Relaxed structures: Fm-3m Ag(100) on Pnma CaSnO3(010)

4 cells of Ag(100) on 1 of CaSnO3(010), with [01-1] along [001]; the film is strained by −1.6% and −4.6% in the plane and +4.1% along its normal. The learned potential PET-MAD placed the film on the substrate, for up to three pairs of terminations. DFT then relaxed up to 6 Å on each side of the interface, with the rest of the substrate held and the rest of the film rigid, and the same atoms of each slab alone.

The interface (Ag24Ca10O30Sn10), relaxed in r2SCAN+rVV10:
74
Lattice="5.5101 0 0 0 5.6828 0 0 0 44.8" pbc="T T F"
O 3.226 2.615 6.972
O 5.038 5.455 6.974
Ca 2.883 0.353 7.162
Ca 5.385 3.196 7.162
O 1.038 1.751 8.538
O 1.718 4.591 8.539
Sn 0.018 0.011 8.93
Sn 2.738 2.852 8.929
O 3.804 1.102 9.351
O 4.463 3.944 9.351
O 0.571 0.222 10.905
Ca 5.439 2.531 10.918
O 2.184 3.063 10.904
Ca 2.826 5.372 10.918
O 3.842 1.141 12.447
O 4.423 3.982 12.447
Sn 0 0 12.873
Sn 2.755 2.841 12.873
O 1.087 1.7 13.298
O 1.668 4.542 13.298
Ca 2.678 0.306 14.844
O 3.325 2.624 14.844
Ca 0.077 3.147 14.844
O 4.94 5.465 14.844
O 1.087 1.7 16.39
O 1.668 4.542 16.39
Sn 0 0 16.815
Sn 2.755 2.841 16.815
O 3.842 1.141 17.241
O 4.423 3.982 17.241
O 0.57 0.218 18.787
Ca 5.433 2.535 18.787
O 2.185 3.059 18.787
Ca 2.832 5.377 18.787
O 3.845 1.146 20.32
O 4.415 3.985 20.32
Sn 5.506 5.679 20.742
Sn 2.758 2.839 20.758
O 1.094 1.691 21.183
O 1.658 4.532 21.181
Ca 2.656 0.304 22.713
O 3.344 2.613 22.74
O 4.906 5.473 22.697
Ca 0.097 3.134 22.751
O 1.181 1.606 24.203
O 1.612 4.487 24.197
Sn 5.494 0.022 24.623
Sn 2.787 2.876 24.704
O 4.538 3.928 25.033
O 3.823 1.1 25.198
Ag 2.097 0.956 27.165
Ag 4.876 1.023 27.324
Ag 2.036 3.794 27.295
Ag 4.81 3.851 27.295
Ag 0.692 2.41 29.386
Ag 3.441 2.41 29.383
Ag 0.7 5.264 29.357
Ag 3.446 5.257 29.378
Ag 2.07 0.994 31.497
Ag 4.825 0.993 31.513
Ag 2.067 3.838 31.503
Ag 4.825 3.838 31.496
Ag 0.691 2.416 33.632
Ag 3.446 2.416 33.632
Ag 0.691 5.257 33.632
Ag 3.446 5.257 33.632
Ag 2.061 0.993 35.759
Ag 4.816 0.993 35.759
Ag 2.061 3.834 35.759
Ag 4.816 3.834 35.759
Ag 0.683 2.415 37.858
Ag 3.438 2.415 37.858
Ag 0.683 5.256 37.858
Ag 3.438 5.256 37.858

The strained slab of Fm-3m Ag(100) alone (Ag24), relaxed in r2SCAN+rVV10:
24
Lattice="5.5101 0 0 0 5.6828 0 0 0 24" pbc="T T F"
Ag 2.068 0.998 6.711
Ag 4.823 0.998 6.711
Ag 2.068 3.839 6.711
Ag 4.823 3.839 6.711
Ag 0.691 2.418 8.811
Ag 3.446 2.418 8.811
Ag 0.691 5.259 8.811
Ag 3.446 5.259 8.811
Ag 2.07 0.997 10.937
Ag 4.825 0.997 10.937
Ag 2.07 3.839 10.937
Ag 4.825 3.839 10.937
Ag 0.696 2.418 13.062
Ag 3.451 2.418 13.062
Ag 0.696 5.26 13.062
Ag 3.451 5.26 13.062
Ag 2.067 0.995 15.189
Ag 4.822 0.995 15.189
Ag 2.067 3.837 15.189
Ag 4.822 3.837 15.189
Ag 0.688 2.417 17.289
Ag 3.443 2.417 17.289
Ag 0.688 5.259 17.289
Ag 3.443 5.259 17.289

The interface (Ag24Ca10O30Sn10), relaxed in r2SCAN+rVV10:
74
Lattice="5.5101 0 0 0 5.6828 0 0 0 44.8" pbc="T T F"
O 3.768 1.106 6.761
O 4.495 3.949 6.76
Sn 5.419 0.029 7.171
Sn 2.847 2.871 7.171
O 1.173 1.613 7.509
O 1.582 4.454 7.51
Ca 2.654 0.288 9.042
Ca 0.101 3.129 9.043
O 3.332 2.624 9.125
O 4.933 5.465 9.126
O 1.091 1.69 10.629
O 1.663 4.531 10.63
Sn 2.755 2.835 11.083
Sn 0 5.676 11.084
O 3.842 1.141 11.507
O 4.423 3.982 11.507
O 0.57 0.218 13.053
Ca 5.433 2.535 13.053
O 2.185 3.059 13.053
Ca 2.832 5.377 13.053
O 3.842 1.141 14.599
O 4.423 3.982 14.599
Sn 0 0 15.024
Sn 2.755 2.841 15.024
O 1.087 1.7 15.45
O 1.668 4.542 15.45
Ca 2.678 0.306 16.995
O 3.325 2.624 16.995
Ca 0.077 3.147 16.995
O 4.94 5.465 16.995
O 1.087 1.7 18.541
O 1.668 4.542 18.541
Sn 0 0 18.967
Sn 2.755 2.841 18.967
O 3.842 1.141 19.392
O 4.423 3.982 19.392
O 0.573 0.223 20.934
Ca 5.438 2.531 20.916
O 2.185 3.064 20.934
Ca 2.831 5.373 20.918
O 3.82 1.115 22.484
O 4.453 3.957 22.483
Sn 0.017 0.01 22.907
Sn 2.746 2.852 22.906
O 1.067 1.725 23.311
O 1.698 4.567 23.31
Ca 2.837 0.345 24.689
Ca 5.438 3.186 24.688
O 3.258 2.61 24.864
O 5.018 5.45 24.866
Ag 2.868 2.741 27.217
Ag 5.475 5.514 27.219
Ag 0.128 2.647 27.628
Ag 2.706 5.554 27.633
Ag 4.18 4.108 29.544
Ag 1.414 1.256 29.624
Ag 4.168 1.268 29.563
Ag 1.423 4.096 29.596
Ag 0.04 2.684 31.719
Ag 2.803 2.685 31.696
Ag 0.038 5.519 31.695
Ag 2.801 5.521 31.718
Ag 1.421 1.261 33.839
Ag 4.176 1.261 33.839
Ag 1.421 4.102 33.839
Ag 4.176 4.102 33.839
Ag 0.037 2.679 35.965
Ag 2.792 2.679 35.965
Ag 0.037 5.521 35.965
Ag 2.792 5.521 35.965
Ag 1.413 1.26 38.065
Ag 4.168 1.26 38.065
Ag 1.413 4.101 38.065
Ag 4.168 4.101 38.065
